Relaxed surfaces of PtW2 (P4/nmm)

Miller indices refer to the conventional cell with roughly a = 3.1 Å, c = 9.6 Å. A slab's termination, or an adsorbate's site, needn't be the most stable one. Unless it was free, the lattice is the bulk crystal's, which may come from another functional.

A (001) slab (2 Pt and 4 W atoms), relaxed in r2SCAN:
6
Lattice="3.2613 0 0 0 3.2613 0 0 0 22.0973" pbc="T T F"
Pt 2.446 2.446 7.427
W 0.815 0.815 8.759
W 2.446 2.446 10.261
W 0.815 0.815 11.836
W 2.446 2.446 13.338
Pt 0.815 0.815 14.67

A (001) slab with NH3 added as an adsorbate (3 H, 1 N, 8 Pt and 16 W atoms), relaxed in r2SCAN with the first 12 atoms held:
28
Lattice="6.5226 0 0 0 6.5226 0 0 0 22.0973" pbc="T T F"
Pt 2.446 2.446 6.177
Pt 5.707 2.446 6.177
Pt 2.446 5.707 6.177
Pt 5.707 5.707 6.177
W 0.815 0.815 7.509
W 4.077 0.815 7.509
W 0.815 4.077 7.509
W 4.077 4.077 7.509
W 2.446 2.446 9.011
W 5.707 2.446 9.011
W 2.446 5.707 9.011
W 5.707 5.707 9.011
W 0.801 0.817 10.593
W 4.076 0.815 10.586
W 0.819 4.076 10.586
W 4.07 4.078 10.591
W 2.474 2.423 12.081
W 5.69 2.5 12.092
W 2.467 5.728 12.079
W 5.698 5.652 12.09
Pt 4.137 0.808 13.436
Pt 0.885 4.071 13.431
Pt 0.741 0.824 13.482
Pt 4.02 4.082 13.479
N 1.076 0.775 15.625
H 1.656 6.492 15.839
H 1.564 1.62 15.9
H 0.198 0.707 16.126
